Relaxed structures from a DFT study of HfCp(NMe2)3 adsorbed on β-Si3N4(0001) with 6.0 OH and 6.0 NH per nm²

They can include metastable forms and reference structures, such as a clean host or a free molecule. Learned potentials proposed many of the starting structures, and made any amorphous part.

A slab (C11H59HfN63O9Si45), relaxed in r2SCAN+rVV10 with the first 60 atoms held:
188
Lattice="13.1581 0 0 -6.5791 11.3953 0 0 0 32" pbc="T T F"
H 10.907 0.976 5
H 6.859 1.361 5
H 1.971 1.461 5
H 4.328 4.775 5
H 0.28 5.159 5
H 8.55 5.26 5
H -2.251 8.573 5
H 6.859 8.957 5
H 1.971 9.058 5
H 4.546 1.866 5.36
H -0.657 2.727 5.36
H 9.268 3.005 5.359
H -2.033 5.664 5.36
H 5.922 6.525 5.36
H 2.689 6.803 5.359
H 4.546 9.463 5.36
H -0.657 10.323 5.36
H -3.89 10.602 5.359
N 8.772 0 6.197
Si 10.487 0.212 6.197
Si 7.731 1.379 6.197
Si 1.52 2.207 6.197
N -0.203 2.392 6.197
N 4.609 2.426 6.197
N 8.752 2.779 6.197
N 2.193 3.798 6.197
Si 3.908 4.011 6.197
Si 1.152 5.177 6.197
Si 8.099 6.006 6.197
N -1.97 6.225 6.197
N 6.376 6.191 6.197
N 2.173 6.577 6.197
N -4.386 7.597 6.197
Si -2.672 7.809 6.197
Si 7.731 8.975 6.197
Si 1.52 9.804 6.197
N -0.203 9.989 6.197
N 4.609 10.023 6.197
N -4.406 10.375 6.197
N 4.386 0 7.649
N 10.985 1.02 7.649
N 1.97 1.372 7.649
N 6.782 1.406 7.649
Si 5.059 1.591 7.649
Si -1.152 2.42 7.649
Si 9.251 3.586 7.649
N -2.193 3.799 7.649
N 4.406 4.818 7.649
N 0.203 5.205 7.649
N 8.549 5.171 7.649
Si -1.52 5.389 7.649
Si 5.427 6.218 7.649
Si 2.672 7.384 7.649
N 4.386 7.597 7.649
N -2.173 8.617 7.649
N 1.97 8.969 7.649
N 6.782 9.003 7.649
Si 5.059 9.188 7.649
Si -1.152 10.017 7.649
Si -3.908 11.183 7.649
N 8.772 0.006 9.118
Si 10.491 0.202 9.094
Si 7.738 1.392 9.099
Si 1.507 2.208 9.099
N -0.219 2.4 9.098
N 4.612 2.403 9.101
N 8.766 2.792 9.1
N 2.195 3.796 9.121
Si 3.915 3.994 9.101
Si 1.159 5.185 9.098
Si 8.079 6.008 9.096
N -1.965 6.209 9.103
N 6.354 6.196 9.102
N 2.179 6.59 9.101
N 8.77 7.595 9.113
Si -2.669 7.797 9.098
Si 7.74 8.987 9.095
Si 1.511 9.809 9.103
N -0.218 9.985 9.103
N 4.613 10.012 9.093
N -4.39 10.385 9.099
N 10.998 1.007 10.539
N 1.946 1.369 10.549
N 0.214 5.191 10.545
N 8.514 5.172 10.547
N 6.793 9.027 10.54
N 6.797 1.431 10.551
Si 5.076 1.579 10.566
Si -1.163 2.417 10.558
Si 9.239 3.606 10.563
N 4.415 4.79 10.552
Si -1.499 5.391 10.568
Si 5.402 6.206 10.564
Si 2.656 7.407 10.564
N -2.175 8.592 10.552
N 1.98 8.996 10.552
Si 5.074 9.186 10.553
Si -1.147 9.985 10.579
Si -3.906 11.193 10.563
N 10.96 3.806 10.671
N 4.381 7.602 10.657
N -2.184 11.381 10.674
N 2.129 6.531 11.926
Si 10.478 0.234 12.001
Si 7.725 1.359 12.016
Si 1.539 2.209 12.015
N -0.167 2.419 11.968
N 4.56 2.438 11.966
N 8.748 2.742 11.974
Si 3.889 4.025 12.024
Si 1.155 5.151 12.011
Si 8.099 6.013 12.008
N 6.396 6.213 11.974
N -1.999 6.255 11.988
Si -2.706 7.822 12.012
Si 7.721 8.953 12.005
Si 1.573 9.809 12.033
N -0.13 9.974 11.964
N 4.582 10.053 11.961
N -4.408 10.327 11.968
N 8.783 0.019 12.145
N 8.753 7.589 12.108
N 2.192 3.788 12.155
H 4.093 1.816 12.626
H 9.528 2.639 12.624
H -0.457 3.151 12.617
H -2.488 5.631 12.632
H 6.096 6.935 12.629
H 4.077 9.427 12.591
H -3.641 10.232 12.634
H -0.528 10.543 12.704
H 2.578 6.839 12.78
H 1.863 0.417 13.218
H 11.867 1.434 13.18
H 6.011 1.95 13.233
H 8.455 4.233 13.218
H 5.288 5.189 13.212
H -0.566 5.734 13.218
H 5.994 9.535 13.2
O 10.957 1.105 13.301
O 6.753 1.327 13.332
O 2.043 1.367 13.321
O 4.389 4.842 13.341
O 0.174 5.111 13.324
O 8.63 5.186 13.314
O -2.375 8.723 13.329
O 6.738 8.916 13.31
O 2.187 8.975 13.287
H -1.514 8.659 13.758
H 0.504 7.61 14.208
H 2.321 9.382 14.232
H 4.575 10.327 14.828
H 9.288 0.418 15.049
H 2.765 6.743 14.981
H -0.185 10.102 14.962
C 0.025 7.878 15.139
H 4.47 8.638 15.376
C -0.33 9.199 15.538
C 4.199 9.667 15.62
H 4.249 6.113 15.687
H 2.752 5.173 15.793
C 3.165 6.19 15.84
N 2.749 9.808 15.755
C 2.41 11.226 15.924
H 1.336 11.361 16.065
H -0.135 5.934 16.199
C -0.298 7.001 16.199
H 4.737 9.95 16.537
H 9.497 0.262 16.798
C -0.866 9.129 16.839
Hf 1.615 8.457 16.936
N 2.849 6.869 17.083
C -0.831 7.776 17.255
H -1.214 9.967 17.423
H 4.478 6.099 18.178
C 3.382 6.17 18.23
H -1.156 7.398 18.212
H 2.994 5.143 18.291
H 3.665 9.301 18.406
N 1.59 9.202 18.813
H 3.115 6.688 19.152
C 2.946 9.58 19.188
H 3.04 10.662 19.351
H -0.358 9.242 19.579
C 0.651 9.543 19.853
H 3.265 9.071 20.109
H 0.644 10.625 20.052
H 0.908 9.044 20.798

A slab (C11H59HfN63O9Si45), relaxed in r2SCAN+rVV10 with the first 60 atoms held:
188
Lattice="13.1581 0 0 -6.5791 11.3953 0 0 0 32" pbc="T T F"
H 10.907 0.976 5
H 6.859 1.361 5
H 1.971 1.461 5
H 4.328 4.775 5
H 0.28 5.159 5
H 8.55 5.26 5
H -2.251 8.573 5
H 6.859 8.957 5
H 1.971 9.058 5
H 4.546 1.866 5.36
H -0.657 2.727 5.36
H 9.268 3.005 5.359
H -2.033 5.664 5.36
H 5.922 6.525 5.36
H 2.689 6.803 5.359
H 4.546 9.463 5.36
H -0.657 10.323 5.36
H -3.89 10.602 5.359
N 8.772 0 6.197
Si 10.487 0.212 6.197
Si 7.731 1.379 6.197
Si 1.52 2.207 6.197
N -0.203 2.392 6.197
N 4.609 2.426 6.197
N 8.752 2.779 6.197
N 2.193 3.798 6.197
Si 3.908 4.011 6.197
Si 1.152 5.177 6.197
Si 8.099 6.006 6.197
N -1.97 6.225 6.197
N 6.376 6.191 6.197
N 2.173 6.577 6.197
N -4.386 7.597 6.197
Si -2.672 7.809 6.197
Si 7.731 8.975 6.197
Si 1.52 9.804 6.197
N -0.203 9.989 6.197
N 4.609 10.023 6.197
N -4.406 10.375 6.197
N 4.386 0 7.649
N 10.985 1.02 7.649
N 1.97 1.372 7.649
N 6.782 1.406 7.649
Si 5.059 1.591 7.649
Si -1.152 2.42 7.649
Si 9.251 3.586 7.649
N -2.193 3.799 7.649
N 4.406 4.818 7.649
N 0.203 5.205 7.649
N 8.549 5.171 7.649
Si -1.52 5.389 7.649
Si 5.427 6.218 7.649
Si 2.672 7.384 7.649
N 4.386 7.597 7.649
N -2.173 8.617 7.649
N 1.97 8.969 7.649
N 6.782 9.003 7.649
Si 5.059 9.188 7.649
Si -1.152 10.017 7.649
Si -3.908 11.183 7.649
N 8.771 -0.001 9.129
Si 10.494 0.195 9.099
Si 7.738 1.392 9.1
Si 1.506 2.209 9.095
N -0.221 2.391 9.099
N 4.611 2.41 9.101
N 8.768 2.789 9.099
N 2.187 3.797 9.117
Si 3.91 4.003 9.109
Si 1.16 5.188 9.097
Si 8.089 6.01 9.095
N -1.959 6.211 9.099
N 6.365 6.198 9.098
N 2.179 6.59 9.095
N -4.383 7.601 9.119
Si -2.664 7.797 9.098
Si 7.738 8.986 9.103
Si 1.503 9.804 9.099
N -0.222 9.998 9.101
N 4.615 10.005 9.102
N -4.394 10.387 9.099
N 1.942 1.373 10.546
N 8.577 5.193 10.533
N 10.996 0.989 10.555
N 6.798 1.436 10.554
Si 5.071 1.604 10.571
Si -1.162 2.4 10.561
Si 9.255 3.612 10.553
N 4.391 4.798 10.553
N 0.222 5.231 10.552
Si -1.499 5.386 10.56
Si 5.418 6.188 10.566
Si 2.671 7.397 10.555
N 4.382 7.59 10.639
N -2.158 8.593 10.552
N 1.934 8.968 10.552
N 6.798 9.018 10.559
Si 5.078 9.168 10.562
Si -1.168 10.011 10.561
Si -3.915 11.197 10.561
N 4.385 0.009 10.668
N -2.183 3.795 10.661
N 6.427 6.164 11.933
Si 10.471 0.211 12.019
Si 7.736 1.369 12.015
Si 1.54 2.226 12.003
N -0.169 2.418 11.972
N 4.571 2.455 11.991
N 8.776 2.735 11.963
Si 1.163 5.155 12.011
Si 8.103 6.011 12.002
N -2.006 6.239 11.975
N 2.195 6.535 11.98
Si -2.69 7.817 12.015
Si 7.717 8.941 12.036
Si 1.531 9.813 12.016
N -0.172 10.032 11.973
N 4.559 10.027 11.969
N -4.396 10.318 11.964
Si 3.926 4.071 12.087
N 8.769 0 12.172
N 2.196 3.796 12.155
N 8.773 7.591 12.154
H 4.059 1.83 12.613
H 9.558 2.631 12.61
H -0.465 3.155 12.612
H -2.507 5.618 12.612
H 3.028 6.343 12.551
H 4.096 9.396 12.623
H -3.617 10.215 12.614
H -0.471 10.763 12.617
H 5.857 5.887 12.745
H 1.872 0.397 13.146
H 5.963 1.963 13.111
H 1.931 7.972 13.072
H 11.86 1.413 13.192
H 8.466 4.214 13.179
H -0.586 5.752 13.174
H -1.305 9.018 13.195
H 6.021 9.594 13.229
O 10.954 1.077 13.32
O 2.038 1.349 13.296
O 6.732 1.383 13.308
O 4.388 4.982 13.296
O 0.162 5.14 13.31
O 8.633 5.165 13.301
O -2.212 8.687 13.316
O 2.031 8.926 13.298
O 6.776 8.998 13.366
H 3.979 5.638 14.627
H 4.006 1.112 14.895
H 3.862 8.061 14.942
H 6.925 5.691 15.014
H 6.904 3.023 15.1
H 1.93 6.994 15.105
H 2.082 2.599 15.347
H 1.826 5.251 15.334
H 5.428 7.349 15.365
N 3.768 6.05 15.596
C 4.378 7.396 15.641
C 2.296 6.158 15.707
H 5.511 1.326 15.803
C 4.426 1.352 15.879
C 6.871 5.095 15.91
C 6.883 3.686 15.954
N 3.964 2.646 16.331
C 2.502 2.705 16.352
H 4.101 0.559 16.567
H 4.283 7.826 16.641
H 2.003 6.325 16.746
H 2.15 3.656 16.774
Hf 4.656 4.43 16.899
H 2.087 1.911 16.987
C 6.82 5.577 17.242
C 6.822 3.291 17.313
H 6.812 6.616 17.537
H 6.795 2.275 17.678
C 6.795 4.461 18.113
N 3.705 4.823 18.652
H 4.607 6.729 18.712
H 2.77 2.978 19.014
H 6.75 4.495 19.191
C 3.985 6.074 19.329
C 2.928 3.941 19.498
H 3.059 6.624 19.552
H 1.944 4.373 19.732
H 4.512 5.917 20.282
H 3.438 3.758 20.455

A slab (C11H59HfN63O9Si45), relaxed in r2SCAN+rVV10 with the first 60 atoms held:
188
Lattice="13.1581 0 0 -6.5791 11.3953 0 0 0 32" pbc="T T F"
H 10.907 0.976 5
H 6.859 1.361 5
H 1.971 1.461 5
H 4.328 4.775 5
H 0.28 5.159 5
H 8.55 5.26 5
H -2.251 8.573 5
H 6.859 8.957 5
H 1.971 9.058 5
H 4.546 1.866 5.36
H -0.657 2.727 5.36
H 9.268 3.005 5.359
H -2.033 5.664 5.36
H 5.922 6.525 5.36
H 2.689 6.803 5.359
H 4.546 9.463 5.36
H -0.657 10.323 5.36
H -3.89 10.602 5.359
N 8.772 0 6.197
Si 10.487 0.212 6.197
Si 7.731 1.379 6.197
Si 1.52 2.207 6.197
N -0.203 2.392 6.197
N 4.609 2.426 6.197
N 8.752 2.779 6.197
N 2.193 3.798 6.197
Si 3.908 4.011 6.197
Si 1.152 5.177 6.197
Si 8.099 6.006 6.197
N -1.97 6.225 6.197
N 6.376 6.191 6.197
N 2.173 6.577 6.197
N -4.386 7.597 6.197
Si -2.672 7.809 6.197
Si 7.731 8.975 6.197
Si 1.52 9.804 6.197
N -0.203 9.989 6.197
N 4.609 10.023 6.197
N -4.406 10.375 6.197
N 4.386 0 7.649
N 10.985 1.02 7.649
N 1.97 1.372 7.649
N 6.782 1.406 7.649
Si 5.059 1.591 7.649
Si -1.152 2.42 7.649
Si 9.251 3.586 7.649
N -2.193 3.799 7.649
N 4.406 4.818 7.649
N 0.203 5.205 7.649
N 8.549 5.171 7.649
Si -1.52 5.389 7.649
Si 5.427 6.218 7.649
Si 2.672 7.384 7.649
N 4.386 7.597 7.649
N -2.173 8.617 7.649
N 1.97 8.969 7.649
N 6.782 9.003 7.649
Si 5.059 9.188 7.649
Si -1.152 10.017 7.649
Si -3.908 11.183 7.649
N 8.774 0.003 9.12
Si 10.492 0.198 9.098
Si 7.737 1.389 9.102
Si 1.504 2.206 9.099
N -0.222 2.398 9.099
N 4.616 2.408 9.102
N 8.764 2.789 9.097
N 2.192 3.797 9.127
Si 3.915 3.993 9.098
Si 1.161 5.191 9.095
Si 8.085 6.008 9.096
N -1.97 6.21 9.097
N 6.357 6.19 9.101
N 2.19 6.589 9.1
N 8.766 7.596 9.117
Si -2.67 7.803 9.11
Si 7.739 8.987 9.096
Si 1.509 9.806 9.099
N -0.216 9.996 9.101
N 4.618 10.007 9.1
N -4.399 10.389 9.097
N 0.218 5.235 10.544
N 8.521 5.17 10.548
N 1.989 8.991 10.543
N 10.997 0.992 10.551
N 1.932 1.369 10.553
N 6.799 1.424 10.559
Si 5.078 1.572 10.562
Si -1.171 2.409 10.557
Si 9.245 3.6 10.557
N 4.415 4.787 10.555
Si -1.508 5.395 10.559
Si 5.417 6.197 10.563
Si 2.674 7.412 10.556
N -2.186 8.595 10.559
N 6.802 9.031 10.55
Si 5.08 9.184 10.562
Si -1.163 9.988 10.569
Si -3.908 11.195 10.56
N -2.197 11.39 10.637
N -2.194 3.803 10.655
N 4.395 7.593 10.664
N -0.166 9.97 11.944
Si 10.463 0.219 12.016
Si 7.721 1.354 12.034
Si 1.523 2.215 12.014
N -0.178 2.436 11.967
N 4.558 2.431 11.968
N 8.772 2.723 11.959
Si 3.889 4.009 12.017
Si 1.155 5.162 12.002
Si 8.119 6.022 12.006
N -2.014 6.234 11.984
N 6.41 6.211 11.975
N 2.192 6.532 11.967
Si 7.746 8.952 12.009
Si 1.511 9.812 12.015
N 4.567 10.037 11.975
N -4.377 10.329 11.986
N -4.382 7.591 12.146
Si -2.649 7.858 12.088
N 2.187 3.797 12.165
N 2.188 11.39 12.161
H 4.098 1.803 12.626
H 9.549 2.624 12.612
H -0.477 3.168 12.61
H -2.547 5.606 12.587
H 2.977 6.42 12.608
H 6.115 6.948 12.616
H 4.077 9.414 12.616
H -3.561 10.155 12.586
H -0.732 9.689 12.758
H -0.643 5.74 13.036
H 1.922 0.387 13.104
H 11.852 1.415 13.197
H 6.026 2.025 13.222
H 8.46 4.219 13.196
H 5.272 5.21 13.2
H 1.873 8.005 13.166
H 6 9.551 13.181
O 10.943 1.088 13.316
O 2.009 1.344 13.306
O 4.365 4.875 13.32
O 0.126 5.166 13.274
O 8.63 5.172 13.316
O -2.173 8.7 13.34
O 6.742 8.93 13.302
O 2.02 8.958 13.32
O 6.789 1.44 13.364
H 4.448 0.491 14.301
H -1.638 7.813 14.604
H 0.071 10.781 14.934
H 8.576 7.694 14.988
H -4.705 10.345 15.016
H 0.471 6.529 15.139
H -1.405 5.362 15.163
H 0.525 8.288 15.292
C 4.303 0.6 15.383
H -3.009 6.087 15.387
H 3.239 0.706 15.574
N -1.393 7.443 15.572
H 4.807 1.526 15.689
C -1.978 6.095 15.736
C 0.082 7.382 15.699
C -4.552 8.31 15.874
C -4.622 9.716 15.887
C -0.268 10.824 15.974
N -1.726 10.852 16.073
H 6.751 0.326 16.43
H 0.148 9.963 16.512
H 0.363 7.282 16.75
H -1.95 5.793 16.785
Hf -2.337 9.099 16.792
C -4.446 7.867 17.218
C -4.542 10.152 17.231
H 8.775 6.838 17.541
H -4.547 11.178 17.568
C -4.446 9.005 18.06
N -1.321 8.859 18.536
H -0.39 10.735 18.688
H -2.195 6.958 18.811
H -4.371 9.003 19.137
C -1.54 7.665 19.328
C -0.506 9.814 19.258
H -0.596 7.141 19.535
H 0.495 9.409 19.467
H -0.96 10.071 20.226
H -2.006 7.897 20.299

A slab (C11H59HfN63O9Si45), relaxed in r2SCAN+rVV10 with the first 60 atoms held:
188
Lattice="13.1581 0 0 -6.5791 11.3953 0 0 0 32" pbc="T T F"
H 10.907 0.976 5
H 6.859 1.361 5
H 1.971 1.461 5
H 4.328 4.775 5
H 0.28 5.159 5
H 8.55 5.26 5
H -2.251 8.573 5
H 6.859 8.957 5
H 1.971 9.058 5
H 4.546 1.866 5.36
H -0.657 2.727 5.36
H 9.268 3.005 5.359
H -2.033 5.664 5.36
H 5.922 6.525 5.36
H 2.689 6.803 5.359
H 4.546 9.463 5.36
H -0.657 10.323 5.36
H -3.89 10.602 5.359
N 8.772 0 6.197
Si 10.487 0.212 6.197
Si 7.731 1.379 6.197
Si 1.52 2.207 6.197
N -0.203 2.392 6.197
N 4.609 2.426 6.197
N 8.752 2.779 6.197
N 2.193 3.798 6.197
Si 3.908 4.011 6.197
Si 1.152 5.177 6.197
Si 8.099 6.006 6.197
N -1.97 6.225 6.197
N 6.376 6.191 6.197
N 2.173 6.577 6.197
N -4.386 7.597 6.197
Si -2.672 7.809 6.197
Si 7.731 8.975 6.197
Si 1.52 9.804 6.197
N -0.203 9.989 6.197
N 4.609 10.023 6.197
N -4.406 10.375 6.197
N 4.386 0 7.649
N 10.985 1.02 7.649
N 1.97 1.372 7.649
N 6.782 1.406 7.649
Si 5.059 1.591 7.649
Si -1.152 2.42 7.649
Si 9.251 3.586 7.649
N -2.193 3.799 7.649
N 4.406 4.818 7.649
N 0.203 5.205 7.649
N 8.549 5.171 7.649
Si -1.52 5.389 7.649
Si 5.427 6.218 7.649
Si 2.672 7.384 7.649
N 4.386 7.597 7.649
N -2.173 8.617 7.649
N 1.97 8.969 7.649
N 6.782 9.003 7.649
Si 5.059 9.188 7.649
Si -1.152 10.017 7.649
Si -3.908 11.183 7.649
N 8.774 0.003 9.123
Si 10.493 0.199 9.099
Si 7.737 1.389 9.102
Si 1.503 2.208 9.099
N -0.223 2.399 9.101
N 4.616 2.408 9.102
N 8.764 2.789 9.098
N 2.192 3.798 9.126
Si 3.914 3.994 9.098
Si 1.16 5.191 9.098
Si 8.084 6.007 9.096
N -1.97 6.209 9.098
N 6.358 6.19 9.1
N 2.19 6.589 9.099
N 8.766 7.595 9.116
Si -2.67 7.801 9.105
Si 7.738 8.987 9.098
Si 1.509 9.807 9.098
N -0.215 9.998 9.1
N 4.619 10.008 9.1
N -4.402 10.39 9.096
N 8.519 5.168 10.548
N -2.186 8.598 10.547
N 1.991 8.991 10.54
N 10.996 0.993 10.555
N 1.933 1.373 10.552
N 6.798 1.422 10.559
Si 5.076 1.573 10.563
Si -1.169 2.41 10.561
Si 9.245 3.599 10.558
N 4.416 4.787 10.554
N 0.219 5.236 10.55
Si -1.507 5.399 10.565
Si 5.417 6.197 10.562
Si 2.676 7.411 10.554
N 6.8 9.029 10.555
Si 5.08 9.184 10.562
Si -1.164 9.99 10.567
Si -3.912 11.198 10.557
N -2.199 11.391 10.637
N -2.194 3.805 10.661
N 4.396 7.593 10.663
N -0.165 9.969 11.942
Si 10.463 0.216 12.018
Si 7.719 1.35 12.034
Si 1.528 2.218 12.015
N -0.176 2.433 11.972
N 4.558 2.431 11.972
N 8.771 2.719 11.96
Si 3.889 4.01 12.017
Si 1.155 5.166 12.011
Si 8.119 6.02 12.006
N -2.012 6.249 11.982
N 6.409 6.21 11.976
N 2.196 6.533 11.964
Si 7.747 8.956 12.012
Si 1.511 9.805 12.014
N 4.57 10.035 11.977
N -4.38 10.331 11.976
N 8.772 7.59 12.141
Si -2.66 7.864 12.067
N 2.188 3.801 12.159
N 2.187 11.385 12.17
H 4.088 1.807 12.63
H 9.549 2.619 12.611
H -0.474 3.163 12.618
H -2.528 5.62 12.598
H 2.981 6.419 12.605
H 6.114 6.947 12.616
H 4.08 9.409 12.616
H -3.555 10.154 12.562
H -0.724 9.673 12.755
H -0.606 5.767 13.108
H 1.87 7.983 13.139
H 1.928 0.411 13.165
H 11.849 1.413 13.206
H 6.012 2.036 13.188
H 8.467 4.213 13.185
H 5.275 5.212 13.191
H 6.02 9.563 13.205
O 10.94 1.082 13.322
O 2.034 1.371 13.312
O 4.368 4.88 13.317
O 0.153 5.175 13.302
O 8.633 5.166 13.311
O -2.214 8.76 13.295
O 2.02 8.934 13.307
O 6.763 8.945 13.326
O 6.769 1.447 13.356
H 4.955 0.018 14.264
H -2.352 8.273 14.724
H -3.941 10.156 14.788
H -1.847 5.949 15.117
C 4.399 0.059 15.19
H 1.885 10.348 15.213
H 9.118 6.707 15.301
H -0.474 7.051 15.3
H 7.269 0.232 15.374
C -3.387 10.779 15.474
C -1.43 6.754 15.73
N -2.35 7.906 15.748
C 1.219 10.851 15.919
C -3.72 7.439 16.049
H -4.421 8.273 16.03
H 1.522 8.203 16.173
C 4.8 0.737 16.365
H 5.69 1.337 16.475
N 0.295 9.895 16.508
H -1.273 6.365 16.739
H 1.84 11.317 16.696
C -3.741 11.048 16.818
Hf -1.656 9.698 16.898
H -3.746 6.97 17.035
C 1.018 8.723 16.996
H -4.619 10.682 17.33
C 3.838 0.485 17.375
H 0.345 8.006 17.484
H 1.778 9.005 17.738
H 3.864 0.862 18.386
H -3.878 8.797 18.674
N -1.794 9.09 18.84
C -3.092 8.826 19.433
H 0.199 9.398 19.44
H -3.104 7.854 19.946
C -0.77 9.134 19.864
H -3.367 9.593 20.173
H -0.668 8.165 20.374
H -1.012 9.881 20.634

A slab (C11H59HfN63O9Si45), relaxed in r2SCAN+rVV10 with the first 60 atoms held:
188
Lattice="13.1581 0 0 -6.5791 11.3953 0 0 0 32" pbc="T T F"
H 10.907 0.976 5
H 6.859 1.361 5
H 1.971 1.461 5
H 4.328 4.775 5
H 0.28 5.159 5
H 8.55 5.26 5
H -2.251 8.573 5
H 6.859 8.957 5
H 1.971 9.058 5
H 4.546 1.866 5.36
H -0.657 2.727 5.36
H 9.268 3.005 5.359
H -2.033 5.664 5.36
H 5.922 6.525 5.36
H 2.689 6.803 5.359
H 4.546 9.463 5.36
H -0.657 10.323 5.36
H -3.89 10.602 5.359
N 8.772 0 6.197
Si 10.487 0.212 6.197
Si 7.731 1.379 6.197
Si 1.52 2.207 6.197
N -0.203 2.392 6.197
N 4.609 2.426 6.197
N 8.752 2.779 6.197
N 2.193 3.798 6.197
Si 3.908 4.011 6.197
Si 1.152 5.177 6.197
Si 8.099 6.006 6.197
N -1.97 6.225 6.197
N 6.376 6.191 6.197
N 2.173 6.577 6.197
N -4.386 7.597 6.197
Si -2.672 7.809 6.197
Si 7.731 8.975 6.197
Si 1.52 9.804 6.197
N -0.203 9.989 6.197
N 4.609 10.023 6.197
N -4.406 10.375 6.197
N 4.386 0 7.649
N 10.985 1.02 7.649
N 1.97 1.372 7.649
N 6.782 1.406 7.649
Si 5.059 1.591 7.649
Si -1.152 2.42 7.649
Si 9.251 3.586 7.649
N -2.193 3.799 7.649
N 4.406 4.818 7.649
N 0.203 5.205 7.649
N 8.549 5.171 7.649
Si -1.52 5.389 7.649
Si 5.427 6.218 7.649
Si 2.672 7.384 7.649
N 4.386 7.597 7.649
N -2.173 8.617 7.649
N 1.97 8.969 7.649
N 6.782 9.003 7.649
Si 5.059 9.188 7.649
Si -1.152 10.017 7.649
Si -3.908 11.183 7.649
N 8.771 -0.001 9.116
Si 10.492 0.197 9.095
Si 7.739 1.389 9.096
Si 1.507 2.21 9.1
N -0.219 2.396 9.101
N 4.613 2.408 9.101
N 8.767 2.789 9.098
N 2.193 3.799 9.117
Si 3.913 3.997 9.098
Si 1.161 5.189 9.097
Si 8.084 6.008 9.098
N -1.967 6.206 9.1
N 6.359 6.196 9.1
N 2.187 6.589 9.1
N -4.386 7.597 9.118
Si -2.665 7.796 9.099
Si 7.741 8.988 9.097
Si 1.502 9.806 9.098
N -0.224 9.995 9.102
N 4.613 10.005 9.1
N -4.395 10.391 9.103
N 10.995 0.994 10.544
N 6.796 1.424 10.545
N 4.414 4.797 10.547
N 0.219 5.228 10.546
N 8.524 5.172 10.547
N 1.94 8.971 10.548
N 6.798 9.016 10.544
N 1.948 1.381 10.554
Si 5.075 1.587 10.566
Si -1.161 2.401 10.566
Si 9.247 3.603 10.561
Si -1.502 5.386 10.564
Si 5.415 6.205 10.563
Si 2.664 7.404 10.564
N -2.165 8.591 10.552
Si 5.08 9.185 10.565
Si -1.169 10.003 10.568
Si -3.922 11.2 10.575
N 4.381 0 10.671
N -2.19 3.795 10.667
N 4.386 7.598 10.667
Si 10.464 0.222 12.007
Si 7.734 1.355 12.005
Si 1.543 2.219 12.02
N -0.164 2.404 11.977
N 4.575 2.454 11.967
N 8.754 2.733 11.965
Si 3.89 4.024 12.012
Si 1.151 5.161 12.011
Si 8.116 6.009 12.015
N -2.011 6.243 11.97
N 6.411 6.207 11.97
N 2.173 6.538 11.971
Si -2.691 7.821 12.02
Si 7.729 8.946 12.01
Si 1.532 9.811 12.014
N -0.171 10.011 11.974
N 4.575 10.047 11.973
N -4.43 10.332 11.969
N 2.193 3.807 12.131
N 8.771 7.589 12.141
N 2.192 11.389 12.123
H 9.524 2.634 12.627
H -0.474 3.118 12.636
H -2.477 5.623 12.632
H 2.941 6.446 12.635
H 6.114 6.93 12.628
H 4.105 9.428 12.634
H -0.479 10.717 12.643
H 4.143 1.837 12.655
H -3.712 10.327 12.692
H 8.452 4.228 13.239
H 5.257 5.207 13.245
H -0.559 5.753 13.248
O 10.883 1.116 13.306
O 6.785 1.29 13.326
H 11.813 1.392 13.27
H 6.073 1.945 13.335
O 4.34 4.896 13.321
O 0.168 5.112 13.314
O 8.639 5.177 13.318
H 1.867 8.045 13.264
O -2.241 8.676 13.334
O 6.732 8.858 13.303
H -1.326 8.994 13.272
O 2.064 8.993 13.322
H 6.017 9.513 13.257
O 2.108 1.478 13.358
H 1.778 0.602 13.583
H 4.402 0.27 14.2
H 6.501 11.261 14.407
H 5.152 2.737 14.97
H 0.645 3.414 15.193
C 4.41 0.051 15.284
H -0.328 1.387 15.278
C -0.149 0.321 15.411
H -5.215 9.497 15.486
H -2.919 10.671 15.457
H -1.183 11.013 15.509
H 3.125 4.207 15.711
C 5.194 2.217 15.943
H 5.531 11.28 15.873
H 6.189 1.761 16.028
N 4.149 1.228 16.084
N 1.037 0.082 16.195
C 1.097 3.431 16.172
C 2.41 3.869 16.447
C -5.381 10.045 16.424
H 5.111 2.988 16.709
H 6.876 9.616 16.889
Hf 2.368 1.386 17.074
H -4.538 9.852 17.089
C 0.491 3.053 17.395
H -0.51 2.666 17.516
C 2.621 3.759 17.842
C 1.433 3.258 18.43
H 3.53 4.002 18.374
H 4.903 0.219 18.598
N 2.821 0.334 18.757
H 0.773 0.249 19.232
C -2.47 11.362 19.301
H 1.28 3.059 19.48
H -2.418 10.281 19.505
C -4.834 11.38 19.661
H -4.852 10.299 19.864
H 4.316 0.48 20.253
H 1.833 0.497 20.633
